Relaxed structures from a DFT study of interstitial Cu at the antiphase boundary on (110) in InAs (F-43m)

They can include metastable forms and reference structures, such as a clean host or a free molecule. Learned potentials proposed many of the starting structures, and made any amorphous part.

A guest at one site (As64CuIn64, charge +1), relaxed in r2SCAN:
129
Lattice="8.6396 -6.1091 0 8.6396 6.1091 0 0 0 34.6394" pbc="T T T"
In 6.436 -2.758 1.031
In 10.842 -2.758 1.03
As 4.297 -1.219 0.991
As 8.64 -1.231 1.014
As 12.982 -1.219 0.99
As 8.639 4.877 0.989
In 6.488 3.343 1.062
In 10.791 3.343 1.062
Cu 8.629 -2.696 3.131
In 4.328 0.285 3.146
In 12.948 0.284 3.146
In 8.639 -5.867 3.162
In 8.639 0.359 3.152
As 6.46 1.843 3.246
As 10.817 1.843 3.246
As 6.505 -4.26 3.257
As 10.771 -4.258 3.256
As 8.639 -1.259 5.278
As 4.295 -1.189 5.324
As 12.983 -1.19 5.324
As 8.639 4.895 5.342
In 6.484 3.377 5.419
In 10.795 3.377 5.42
In 6.422 -2.736 5.463
In 10.855 -2.736 5.462
As 6.477 1.721 7.53
As 10.801 1.721 7.531
In 8.64 -5.966 7.615
As 6.478 -4.393 7.561
As 10.801 -4.393 7.561
In 4.322 0.143 7.615
In 8.639 0.14 7.613
In 12.956 0.143 7.615
As 6.473 -3.257 9.733
As 10.805 -3.257 9.732
In 4.313 -1.684 9.689
In 8.639 -1.701 9.685
In 12.965 -1.684 9.689
As 6.484 2.846 9.714
As 10.794 2.846 9.714
In 8.639 4.426 9.691
As 4.318 -0.312 11.939
As 8.639 -0.308 11.925
As 12.961 -0.312 11.939
In 2.159 1.203 11.872
In 6.477 1.204 11.86
In 10.802 1.204 11.86
In 15.119 1.203 11.872
As 8.639 5.797 11.942
As 6.48 -3.344 14.009
As 10.799 -3.344 14.009
As 6.479 2.761 14.004
As 10.8 2.761 14.004
In 4.319 -1.825 14.102
In 8.639 -1.822 14.092
In 12.96 -1.825 14.102
In 8.639 4.282 14.102
As 4.319 -0.29 16.24
As 8.639 -0.29 16.235
As 12.96 -0.29 16.24
In 2.158 1.234 16.176
In 6.479 1.233 16.173
In 10.8 1.233 16.173
In 15.12 1.234 16.176
As 8.639 5.818 16.241
As 6.48 -3.343 18.329
As 10.799 -3.343 18.329
As 6.479 2.765 18.328
As 10.799 2.765 18.328
In 4.319 -1.821 18.403
In 8.639 -1.82 18.399
In 12.96 -1.821 18.402
In 8.639 4.288 18.403
In 2.159 1.232 20.475
In 6.479 1.231 20.474
In 10.799 1.231 20.474
In 15.119 1.232 20.475
As 4.319 -0.29 20.562
As 8.639 -0.29 20.56
As 12.96 -0.29 20.562
As 8.639 5.819 20.563
As 6.48 -3.362 22.63
As 10.799 -3.362 22.63
As 6.479 2.747 22.63
As 10.799 2.747 22.63
In 4.319 -1.848 22.712
In 8.639 -1.847 22.711
In 12.959 -1.848 22.712
In 8.639 4.261 22.713
As 4.319 -0.198 24.844
As 8.639 -0.197 24.845
As 12.959 -0.198 24.844
As 8.639 5.911 24.845
In 2.159 1.376 24.886
In 6.479 1.376 24.886
In 10.799 1.376 24.886
In 15.119 1.376 24.886
In 6.479 -2.908 26.962
In 10.8 -2.908 26.961
As 4.319 -1.333 27.018
As 8.639 -1.334 27.018
As 12.959 -1.333 27.018
In 6.479 3.201 26.963
In 10.799 3.201 26.963
As 8.639 4.776 27.019
In 8.639 -5.789 29.138
In 4.319 0.32 29.135
In 8.639 0.321 29.135
In 12.959 0.32 29.135
As 6.479 -4.274 29.231
As 10.799 -4.274 29.231
As 6.479 1.835 29.233
As 10.799 1.835 29.233
As 4.315 -1.236 31.3
As 8.639 -1.246 31.297
As 12.963 -1.236 31.299
As 8.639 4.876 31.304
In 6.473 -2.759 31.377
In 10.806 -2.76 31.377
In 6.483 3.348 31.381
In 10.795 3.348 31.381
In 4.319 0.293 33.449
In 8.639 0.312 33.419
In 12.959 0.293 33.449
In 8.639 -5.818 33.459
As 6.481 -4.292 33.534
As 10.798 -4.292 33.534
As 6.475 1.819 33.546
As 10.802 1.818 33.547

A guest at one site (As64CuIn64, charge +1), relaxed in r2SCAN:
129
Lattice="8.6396 -6.1091 0 8.6396 6.1091 0 0 0 34.6394" pbc="T T T"
As 4.314 -1.258 1.04
As 12.966 -1.258 1.04
As 8.64 4.864 1.023
In 6.469 -2.782 1.136
In 10.81 -2.782 1.136
As 8.64 -1.273 1.053
In 6.489 3.329 1.11
In 10.791 3.329 1.11
In 8.64 -5.831 3.189
In 4.321 0.279 3.195
In 8.64 0.286 3.197
In 12.959 0.279 3.195
As 6.48 -4.31 3.282
As 10.8 -4.31 3.282
As 6.479 1.805 3.266
As 10.8 1.805 3.266
As 4.321 -1.233 5.342
As 8.64 -1.233 5.341
As 12.959 -1.233 5.342
As 8.64 4.875 5.337
In 6.48 -2.746 5.437
In 10.8 -2.746 5.437
In 6.479 3.362 5.429
In 10.8 3.362 5.429
As 6.48 1.712 7.55
As 10.8 1.712 7.55
In 8.64 -5.973 7.604
As 6.48 -4.398 7.554
As 10.799 -4.398 7.554
In 4.32 0.138 7.607
In 8.64 0.138 7.606
In 12.959 0.138 7.607
As 6.48 -3.259 9.725
As 10.799 -3.259 9.725
In 4.32 -1.686 9.682
In 8.64 -1.686 9.681
In 12.959 -1.686 9.682
As 6.48 2.85 9.722
As 10.8 2.85 9.722
In 8.64 4.423 9.68
As 4.32 -0.312 11.937
As 8.64 -0.312 11.936
As 12.96 -0.312 11.937
In 2.16 1.201 11.855
In 6.48 1.202 11.853
In 10.8 1.202 11.853
In 15.12 1.201 11.855
As 8.64 5.797 11.935
As 6.48 -3.347 14.003
As 10.8 -3.347 14.003
As 6.48 2.762 14.002
As 10.8 2.762 14.002
In 4.32 -1.826 14.09
In 8.64 -1.826 14.09
In 12.959 -1.826 14.09
In 8.64 4.283 14.089
As 4.32 -0.289 16.235
As 8.64 -0.289 16.234
As 12.959 -0.289 16.235
In 2.16 1.233 16.162
In 6.48 1.234 16.16
In 10.8 1.234 16.16
In 15.119 1.233 16.162
As 8.64 5.82 16.234
As 6.479 -3.342 18.323
As 10.8 -3.342 18.323
As 6.48 2.767 18.321
As 10.8 2.768 18.321
In 4.32 -1.819 18.389
In 8.64 -1.82 18.387
In 12.96 -1.819 18.389
In 8.64 4.29 18.387
In 2.161 1.234 20.462
In 6.481 1.234 20.458
In 10.799 1.234 20.458
In 15.118 1.234 20.462
As 4.321 -0.287 20.556
As 8.64 -0.288 20.552
As 12.959 -0.287 20.556
As 8.64 5.825 20.552
As 6.479 -3.359 22.624
As 10.801 -3.359 22.624
As 6.482 2.751 22.619
As 10.798 2.751 22.619
In 4.318 -1.846 22.695
In 8.64 -1.846 22.692
In 12.961 -1.846 22.695
In 8.64 4.267 22.69
As 4.319 -0.196 24.837
As 8.64 -0.198 24.829
As 12.96 -0.196 24.837
As 8.64 5.918 24.834
In 2.163 1.379 24.873
In 6.481 1.374 24.863
In 10.799 1.374 24.863
In 15.116 1.379 24.873
In 6.466 3.183 26.949
In 10.813 3.183 26.949
In 6.48 -2.9 26.951
In 10.8 -2.9 26.95
As 4.312 -1.326 27.014
As 8.64 -1.319 27.015
As 12.967 -1.326 27.014
As 8.64 4.748 26.985
In 8.64 -5.918 29.138
In 8.64 0.339 29.129
As 6.484 -4.26 29.249
As 10.796 -4.26 29.249
In 4.353 0.277 29.16
In 12.926 0.277 29.16
As 6.469 1.849 29.239
As 10.811 1.849 29.239
Cu 8.64 -3.267 29.923
As 4.275 -1.218 31.345
As 8.64 -1.233 31.3
As 13.004 -1.218 31.345
As 8.64 4.851 31.345
In 6.492 3.314 31.425
In 10.787 3.314 31.425
In 6.39 -2.759 31.493
In 10.889 -2.759 31.493
In 8.64 -5.828 33.507
In 4.32 0.277 33.539
In 12.959 0.277 33.539
As 6.477 -4.306 33.604
As 10.802 -4.306 33.604
In 8.64 0.271 33.572
As 6.482 1.795 33.573
As 10.798 1.795 33.573

A guest at one site (As64CuIn64, charge +1), relaxed in r2SCAN:
129
Lattice="8.6396 -6.1091 0 8.6396 6.1091 0 0 0 34.6394" pbc="T T T"
In 6.48 -2.766 1.035
In 10.799 -2.773 1.003
As 4.321 -1.24 0.97
As 8.641 -1.248 1
As 12.957 -1.248 1
In 6.479 3.343 1.035
As 8.637 4.869 0.97
In 10.799 3.347 1.067
In 8.549 -5.803 3.081
In 4.409 0.306 3.081
In 8.651 0.271 3.149
In 12.947 0.271 3.149
As 6.435 -4.262 3.228
As 6.524 1.847 3.228
As 10.799 1.807 3.229
As 10.799 -4.277 3.275
Cu 2.159 -0.201 4.652
As 4.316 -1.195 5.325
As 8.627 -1.195 5.334
As 12.971 -1.195 5.334
As 8.642 4.914 5.325
In 6.512 -2.769 5.414
In 10.799 -2.702 5.444
In 6.446 3.34 5.414
In 10.799 3.257 5.436
In 8.641 -5.944 7.623
As 6.472 -4.372 7.561
As 10.8 -4.361 7.557
In 8.627 0.138 7.625
In 12.972 0.138 7.625
In 4.318 0.165 7.623
As 6.487 1.738 7.561
As 10.799 1.704 7.588
As 6.478 -3.239 9.736
As 10.799 -3.243 9.745
In 4.321 -1.666 9.7
In 8.641 -1.67 9.711
In 12.957 -1.67 9.711
As 6.48 2.87 9.736
As 10.799 2.872 9.74
In 8.637 4.444 9.7
As 4.321 -0.294 11.95
In 2.16 1.218 11.882
In 6.481 1.22 11.878
In 10.799 1.222 11.885
In 15.117 1.22 11.878
As 8.638 5.815 11.95
As 8.64 -0.293 11.955
As 12.958 -0.293 11.955
As 6.48 -3.331 14.019
As 10.799 -3.332 14.021
As 6.478 2.778 14.019
As 10.799 2.781 14.022
In 4.321 -1.81 14.112
In 8.64 -1.811 14.116
In 12.958 -1.811 14.116
In 8.637 4.299 14.112
In 2.159 1.245 16.187
In 6.479 1.246 16.186
In 10.799 1.246 16.187
In 15.119 1.246 16.186
As 4.32 -0.277 16.251
As 8.639 -0.277 16.253
As 12.959 -0.277 16.253
As 8.639 5.832 16.251
As 6.479 -3.333 18.339
As 10.799 -3.333 18.34
As 6.479 2.776 18.339
As 10.799 2.777 18.34
In 4.32 -1.81 18.412
In 8.639 -1.81 18.414
In 12.959 -1.81 18.414
In 8.639 4.299 18.412
In 2.159 1.239 20.485
In 6.479 1.239 20.484
In 10.799 1.239 20.485
In 15.119 1.239 20.484
As 4.319 -0.282 20.571
As 8.639 -0.281 20.572
As 12.959 -0.281 20.572
As 8.639 5.828 20.571
As 6.479 -3.356 22.637
As 10.799 -3.355 22.638
As 6.479 2.753 22.637
As 10.799 2.753 22.639
In 4.319 -1.842 22.719
In 8.639 -1.842 22.721
In 12.959 -1.842 22.721
In 8.639 4.267 22.719
As 4.319 -0.194 24.849
As 8.639 5.916 24.849
As 8.639 -0.194 24.852
As 12.959 -0.194 24.852
In 2.159 1.38 24.893
In 6.479 1.38 24.892
In 10.799 1.379 24.894
In 15.119 1.38 24.892
In 6.479 -2.906 26.967
In 10.799 -2.905 26.968
As 4.319 -1.332 27.02
As 8.639 -1.331 27.024
As 12.959 -1.331 27.024
In 6.479 3.203 26.967
In 10.799 3.202 26.97
As 8.64 4.777 27.02
In 8.639 -5.79 29.136
In 4.319 0.32 29.136
In 8.639 0.319 29.145
In 12.96 0.319 29.145
As 6.48 -4.276 29.232
As 10.799 -4.276 29.233
As 6.479 1.833 29.232
As 10.799 1.832 29.236
As 4.319 -1.244 31.292
As 8.639 -1.238 31.308
As 12.96 -1.238 31.308
As 8.639 4.865 31.292
In 6.48 -2.764 31.38
In 10.799 -2.757 31.376
In 6.479 3.345 31.38
In 10.799 3.344 31.385
In 8.629 -5.825 33.438
In 4.33 0.284 33.438
As 6.473 -4.301 33.534
As 10.799 -4.316 33.521
In 8.648 0.286 33.463
In 12.95 0.286 33.463
As 6.485 1.808 33.534
As 10.799 1.821 33.551

A guest at one site (As64CuIn64, charge +1), relaxed in r2SCAN:
129
Lattice="8.6396 -6.1091 0 8.6396 6.1091 0 0 0 34.6394" pbc="T T T"
As 8.64 -1.256 1.039
As 12.96 -1.256 1.039
As 4.321 -1.248 1.021
As 8.64 4.861 1.021
In 6.479 -2.775 1.111
In 10.8 -2.777 1.106
In 6.482 3.334 1.111
In 10.8 3.342 1.116
In 8.639 -5.824 3.177
In 4.322 0.286 3.177
In 8.641 0.286 3.187
In 12.959 0.286 3.187
As 6.479 -4.302 3.264
As 10.8 -4.304 3.259
As 6.481 1.807 3.264
As 10.8 1.808 3.264
As 4.321 -1.227 5.327
As 8.641 -1.229 5.333
As 12.959 -1.229 5.333
As 8.64 4.882 5.327
In 6.48 -2.741 5.42
In 10.8 -2.744 5.417
In 6.481 3.368 5.42
In 10.8 3.369 5.42
As 6.48 -4.392 7.54
As 10.8 -4.394 7.539
As 6.481 1.717 7.54
As 10.8 1.718 7.541
In 8.64 -5.966 7.59
In 4.321 0.143 7.59
In 8.641 0.144 7.594
In 12.959 0.144 7.594
As 6.481 -3.254 9.712
As 10.8 -3.255 9.71
In 4.321 -1.68 9.665
In 8.641 -1.681 9.667
In 12.96 -1.681 9.667
As 6.48 2.855 9.712
As 10.8 2.856 9.712
In 8.64 4.429 9.665
In 2.161 1.205 11.838
In 6.481 1.205 11.838
In 10.8 1.206 11.838
In 15.12 1.205 11.838
As 4.321 -0.308 11.923
As 8.641 -0.308 11.924
As 12.96 -0.308 11.924
As 8.64 5.801 11.923
As 6.48 -3.343 13.989
As 10.8 -3.343 13.989
As 6.48 2.766 13.989
As 10.8 2.767 13.989
In 4.321 -1.822 14.075
In 8.64 -1.822 14.075
In 12.96 -1.822 14.074
In 8.64 4.287 14.075
In 2.161 1.236 16.144
In 6.481 1.237 16.145
In 10.8 1.238 16.144
In 15.12 1.237 16.145
As 4.321 -0.285 16.222
As 8.641 -0.285 16.221
As 12.96 -0.285 16.221
As 8.64 5.824 16.222
As 6.48 -3.337 18.308
As 10.8 -3.339 18.308
As 6.481 2.772 18.308
As 10.8 2.772 18.307
In 4.32 -1.815 18.373
In 8.641 -1.816 18.37
In 12.96 -1.816 18.37
In 8.641 4.294 18.373
In 2.161 1.238 20.444
In 6.479 1.236 20.441
In 10.8 1.238 20.441
In 15.121 1.236 20.441
As 4.32 -0.283 20.544
As 8.641 -0.281 20.537
As 12.96 -0.281 20.537
As 8.641 5.826 20.544
As 6.484 -3.355 22.604
As 10.8 -3.347 22.604
As 6.477 2.754 22.604
As 10.8 2.761 22.6
In 4.324 -1.842 22.682
In 8.637 -1.834 22.678
In 12.964 -1.834 22.678
In 8.637 4.267 22.682
As 4.32 -0.215 24.839
As 8.632 -0.175 24.813
As 12.969 -0.175 24.813
In 2.161 1.353 24.82
In 6.454 1.387 24.85
In 10.8 1.395 24.845
In 15.147 1.387 24.85
As 8.641 5.895 24.84
In 10.8 -2.999 26.943
In 6.467 -2.94 26.972
As 4.325 -1.332 27.027
As 8.657 -1.285 27.011
As 12.943 -1.285 27.011
In 6.493 3.169 26.972
In 10.8 3.19 26.959
As 8.636 4.776 27.026
Cu 10.8 -0.287 27.788
In 8.663 -5.818 29.175
In 4.298 0.291 29.175
As 10.8 1.814 29.238
As 10.8 -4.274 29.255
As 6.539 -4.242 29.267
In 8.535 0.335 29.264
In 13.066 0.335 29.265
As 6.422 1.867 29.267
As 4.311 -1.258 31.327
As 8.65 4.851 31.327
In 10.8 -2.77 31.421
As 8.634 -1.248 31.366
As 12.966 -1.248 31.366
In 6.474 -2.768 31.46
In 6.487 3.341 31.46
In 10.8 3.319 31.475
In 8.65 -5.834 33.506
In 4.31 0.275 33.506
In 8.632 0.277 33.539
In 12.968 0.277 33.539
As 6.487 -4.311 33.583
As 10.8 -4.296 33.565
As 6.473 1.798 33.583
As 10.8 1.788 33.598

A guest at one site (As64CuIn64, charge +1), relaxed in r2SCAN:
129
Lattice="8.6396 -6.1091 0 8.6396 6.1091 0 0 0 34.6394" pbc="T T T"
As 4.322 -1.243 0.994
As 8.642 -1.244 0.993
As 12.962 -1.245 0.994
As 8.642 4.865 0.993
In 6.482 -2.766 1.056
In 10.801 -2.768 1.059
In 6.483 3.342 1.058
In 10.802 3.342 1.058
In 8.641 -5.819 3.13
In 4.323 0.29 3.132
In 8.639 0.289 3.132
In 12.962 0.292 3.13
As 6.481 -4.297 3.224
As 10.801 -4.299 3.229
As 6.482 1.813 3.229
As 10.799 1.809 3.227
As 4.317 -1.226 5.295
As 8.635 -1.231 5.293
As 12.963 -1.228 5.291
As 8.641 4.892 5.297
In 6.474 -2.745 5.369
In 10.8 -2.736 5.369
In 6.487 3.368 5.373
In 10.795 3.373 5.362
As 6.482 -4.397 7.512
As 10.821 -4.378 7.517
In 8.632 0.138 7.541
In 12.935 0.18 7.511
As 6.476 1.717 7.511
As 10.776 1.73 7.513
In 8.657 -5.959 7.553
In 4.328 0.134 7.552
In 4.292 -1.682 9.634
In 8.579 -1.656 9.645
In 12.957 -1.653 9.577
In 8.625 4.42 9.615
As 6.445 -3.268 9.687
As 10.714 -3.28 9.745
As 10.781 2.845 9.696
As 6.459 2.852 9.685
In 2.123 1.081 11.83
In 6.445 1.231 11.829
In 10.749 1.23 11.841
In 15.173 1.218 11.813
Cu 11.735 -2.375 11.911
As 4.326 -0.343 11.918
As 8.601 -0.3 11.919
As 8.603 5.721 11.926
As 12.939 -0.277 11.967
As 6.473 -3.372 13.989
As 10.793 -3.316 13.965
As 6.489 2.742 14.019
As 10.798 2.756 14.007
In 4.321 -1.839 14.085
In 8.602 -1.799 14.082
In 8.641 4.269 14.125
In 13.048 -1.774 14.231
As 4.351 -0.314 16.232
As 8.645 -0.302 16.246
In 2.205 1.202 16.19
In 6.495 1.231 16.197
In 10.781 1.25 16.185
In 15.143 1.258 16.189
As 8.653 5.831 16.239
As 12.964 -0.242 16.321
As 6.489 -3.337 18.345
As 10.811 -3.341 18.315
As 6.497 2.769 18.339
As 10.801 2.768 18.342
In 4.323 -1.822 18.423
In 8.648 -1.817 18.422
In 8.652 4.303 18.422
In 12.975 -1.827 18.452
In 2.17 1.233 20.482
In 6.493 1.233 20.495
In 10.806 1.235 20.498
In 15.127 1.235 20.498
As 4.33 -0.287 20.57
As 8.651 -0.292 20.575
As 12.967 -0.287 20.59
As 8.648 5.824 20.577
As 6.486 -3.36 22.645
As 10.808 -3.362 22.634
As 6.49 2.746 22.644
As 10.808 2.749 22.646
In 4.327 -1.844 22.734
In 8.648 -1.848 22.736
In 12.969 -1.849 22.744
In 8.648 4.262 22.736
As 4.327 -0.194 24.856
As 8.648 -0.196 24.856
As 12.967 -0.197 24.861
In 2.167 1.38 24.902
In 6.489 1.379 24.91
In 10.807 1.379 24.911
In 15.126 1.38 24.91
As 8.646 5.914 24.856
In 6.486 -2.906 26.986
In 10.806 -2.906 26.983
As 4.326 -1.331 27.028
As 8.647 -1.333 27.029
As 12.967 -1.333 27.033
In 6.487 3.203 26.986
In 10.806 3.203 26.986
As 8.647 4.777 27.029
In 8.645 -5.792 29.159
As 6.485 -4.277 29.243
As 10.805 -4.278 29.241
In 4.326 0.317 29.159
In 8.646 0.317 29.16
In 12.965 0.317 29.161
As 6.486 1.831 29.244
As 10.805 1.832 29.243
As 4.325 -1.241 31.311
As 8.645 -1.242 31.311
As 12.964 -1.242 31.312
As 8.644 4.868 31.311
In 6.484 -2.763 31.397
In 10.804 -2.764 31.396
In 6.485 3.346 31.397
In 10.805 3.346 31.397
In 8.643 -5.821 33.469
As 6.483 -4.299 33.544
As 10.803 -4.298 33.545
In 4.323 0.288 33.469
In 8.644 0.288 33.469
In 12.963 0.287 33.47
As 6.483 1.811 33.545
As 10.804 1.811 33.545

A guest at one site (As64CuIn64, charge +1), relaxed in r2SCAN:
129
Lattice="8.6396 -6.1091 0 8.6396 6.1091 0 0 0 34.6394" pbc="T T T"
As 4.319 -1.237 1.012
As 8.639 -1.237 1.014
As 12.958 -1.237 1.014
As 8.638 4.873 1.012
In 6.479 -2.759 1.09
In 10.799 -2.76 1.089
In 6.479 3.35 1.09
In 10.799 3.351 1.088
In 8.639 -5.813 3.159
As 6.479 -4.292 3.246
As 10.799 -4.292 3.245
In 4.319 0.296 3.159
In 8.639 0.296 3.161
In 12.958 0.296 3.161
As 6.479 1.817 3.246
As 10.799 1.818 3.245
As 4.319 -1.222 5.311
As 8.639 -1.222 5.312
As 12.958 -1.222 5.312
As 8.639 4.887 5.311
In 6.479 -2.735 5.397
In 10.799 -2.736 5.396
In 6.479 3.374 5.397
In 10.799 3.374 5.396
As 6.479 -4.388 7.525
As 10.799 -4.389 7.524
As 6.479 1.721 7.525
As 10.799 1.721 7.524
In 8.639 -5.962 7.568
In 4.319 0.147 7.568
In 8.639 0.148 7.569
In 12.959 0.148 7.569
In 4.319 -1.679 9.642
In 8.639 -1.679 9.643
In 12.959 -1.679 9.643
In 8.638 4.43 9.642
As 6.479 -3.254 9.698
As 10.799 -3.254 9.697
As 6.479 2.855 9.698
As 10.799 2.856 9.697
In 2.159 1.2 11.813
In 6.478 1.201 11.816
In 10.799 1.201 11.814
In 15.119 1.201 11.816
As 4.318 -0.314 11.909
As 8.639 -0.313 11.91
As 12.959 -0.313 11.91
As 8.639 5.796 11.909
As 6.477 -3.352 13.977
As 10.799 -3.351 13.973
As 6.48 2.757 13.977
As 10.799 2.755 13.976
In 4.318 -1.83 14.055
In 8.638 -1.832 14.053
In 12.959 -1.832 14.053
In 8.639 4.279 14.055
In 2.159 1.229 16.122
In 6.479 1.225 16.125
In 10.799 1.213 16.118
In 15.118 1.225 16.125
As 4.319 -0.293 16.209
As 8.636 -0.302 16.213
As 12.961 -0.302 16.213
As 8.638 5.816 16.209
As 6.465 -3.358 18.302
As 10.798 -3.358 18.302
As 6.492 2.751 18.302
As 10.798 2.783 18.265
In 4.325 -1.806 18.366
In 8.632 -1.838 18.356
In 12.965 -1.838 18.356
In 8.632 4.303 18.366
In 2.159 1.215 20.441
In 10.799 1.35 20.44
In 6.451 1.271 20.47
In 15.146 1.271 20.47
As 4.328 -0.302 20.554
As 8.642 -0.315 20.554
As 12.955 -0.315 20.553
As 8.629 5.808 20.554
Cu 10.799 -1.288 21.297
As 10.799 -3.363 22.614
As 6.427 -3.391 22.659
In 4.303 -1.818 22.733
As 6.53 2.719 22.66
As 10.799 2.755 22.654
In 8.655 4.291 22.732
In 8.539 -1.857 22.809
In 13.057 -1.856 22.809
As 4.313 -0.177 24.857
As 8.635 -0.187 24.891
As 12.963 -0.186 24.892
In 10.798 1.388 24.923
As 8.645 5.931 24.857
In 2.159 1.415 24.977
In 6.475 1.388 24.953
In 15.123 1.388 24.953
In 6.47 -2.889 27.021
In 10.798 -2.861 27.044
As 4.31 -1.312 27.036
In 6.488 3.22 27.021
In 10.798 3.211 27.008
As 8.647 4.798 27.037
As 8.629 -1.314 27.067
As 12.969 -1.315 27.067
In 8.636 -5.782 29.188
In 4.322 0.327 29.187
In 8.638 0.336 29.205
In 12.959 0.335 29.204
As 6.479 -4.263 29.268
As 10.799 -4.271 29.266
As 6.478 1.846 29.268
As 10.799 1.847 29.263
As 4.32 -1.23 31.33
As 8.64 -1.232 31.337
As 12.957 -1.232 31.337
As 8.638 4.879 31.33
In 6.479 -2.751 31.432
In 10.799 -2.754 31.429
In 6.478 3.358 31.432
In 10.799 3.36 31.427
In 8.638 -5.812 33.5
In 4.319 0.297 33.5
In 8.64 0.298 33.504
In 12.957 0.298 33.504
As 6.479 -4.289 33.567
As 10.799 -4.29 33.565
As 6.479 1.82 33.567
As 10.799 1.823 33.563

A guest at one site (As64CuIn64, charge +1), relaxed in r2SCAN:
129
Lattice="8.6396 -6.1091 0 8.6396 6.1091 0 0 0 34.6394" pbc="T T T"
As 8.634 -1.253 1.032
As 12.96 -1.268 1.046
As 4.32 -1.239 1.016
As 8.646 4.856 1.032
In 6.471 -2.775 1.103
In 10.789 -2.777 1.129
In 6.49 3.332 1.129
In 10.809 3.334 1.103
In 8.639 -5.825 3.187
In 4.32 0.283 3.182
In 8.64 0.284 3.187
In 12.96 0.291 3.19
As 6.48 -4.299 3.258
As 10.799 -4.306 3.275
As 6.48 1.804 3.275
As 10.799 1.81 3.259
As 4.32 -1.23 5.33
As 8.64 -1.228 5.335
As 12.96 -1.228 5.333
As 8.639 4.881 5.335
In 6.48 -2.742 5.422
In 10.8 -2.742 5.43
In 6.48 3.367 5.43
In 10.799 3.367 5.422
As 6.48 -4.393 7.543
As 10.8 -4.393 7.547
As 6.479 1.716 7.547
As 10.799 1.717 7.543
In 8.639 -5.967 7.6
In 4.32 0.141 7.597
In 8.64 0.142 7.6
In 12.959 0.143 7.598
As 6.479 -3.255 9.715
As 10.799 -3.255 9.718
In 4.319 -1.682 9.673
In 8.639 -1.681 9.674
In 12.959 -1.681 9.674
As 6.479 2.855 9.718
As 10.799 2.855 9.715
In 8.639 4.428 9.674
In 2.159 1.206 11.848
In 6.479 1.206 11.848
In 10.799 1.206 11.846
In 15.119 1.206 11.845
As 4.319 -0.308 11.928
As 8.639 -0.307 11.929
As 12.959 -0.307 11.928
As 8.639 5.802 11.929
As 6.479 -3.342 13.994
As 10.799 -3.342 13.996
As 6.479 2.767 13.996
As 10.799 2.767 13.994
In 4.319 -1.821 14.082
In 8.639 -1.821 14.083
In 12.959 -1.821 14.082
In 8.639 4.288 14.083
As 4.319 -0.283 16.227
As 8.639 -0.284 16.228
As 12.959 -0.284 16.227
In 2.159 1.239 16.154
In 6.479 1.239 16.154
In 10.799 1.239 16.153
In 15.119 1.239 16.153
As 8.639 5.825 16.228
As 6.479 -3.336 18.313
As 10.798 -3.337 18.316
As 6.48 2.772 18.316
As 10.799 2.773 18.314
In 4.319 -1.814 18.379
In 8.639 -1.813 18.382
In 12.959 -1.815 18.379
In 8.639 4.296 18.382
As 4.319 -0.279 20.544
As 8.64 -0.281 20.548
As 12.959 -0.282 20.545
In 2.158 1.24 20.454
In 6.48 1.24 20.454
In 10.8 1.239 20.451
In 15.117 1.239 20.451
As 8.638 5.828 20.548
As 6.477 -3.352 22.612
As 10.799 -3.353 22.617
As 6.48 2.756 22.617
As 10.801 2.756 22.612
In 4.319 -1.836 22.683
In 8.637 -1.841 22.687
In 12.959 -1.839 22.686
In 8.641 4.268 22.687
As 4.319 -0.184 24.827
As 8.639 -0.191 24.83
As 12.959 -0.191 24.823
As 8.64 5.918 24.83
In 2.155 1.385 24.866
In 6.484 1.384 24.865
In 10.799 1.38 24.856
In 15.119 1.38 24.856
In 6.495 -2.921 26.942
In 10.799 -2.894 26.943
In 6.482 3.215 26.943
In 10.786 3.189 26.942
As 4.321 -1.356 26.977
As 8.632 -1.319 27.008
As 12.96 -1.315 27.008
As 8.648 4.79 27.008
In 4.32 0.195 29.13
In 12.959 0.343 29.121
In 8.606 -5.825 29.154
As 6.49 -4.255 29.232
As 10.804 -4.255 29.241
In 8.672 0.284 29.154
As 6.475 1.854 29.241
As 10.789 1.854 29.232
Cu 4.32 2.847 29.918
As 4.32 -1.252 31.339
As 8.595 -1.213 31.337
As 12.96 -1.228 31.294
As 8.685 4.896 31.337
In 6.468 -2.789 31.418
In 10.813 3.32 31.418
In 10.71 -2.754 31.486
In 6.57 3.355 31.485
In 8.639 -5.827 33.532
In 4.32 0.287 33.5
In 8.64 0.282 33.532
As 6.478 -4.309 33.566
As 10.797 -4.301 33.597
In 12.959 0.276 33.564
As 6.482 1.808 33.596
As 10.802 1.8 33.566
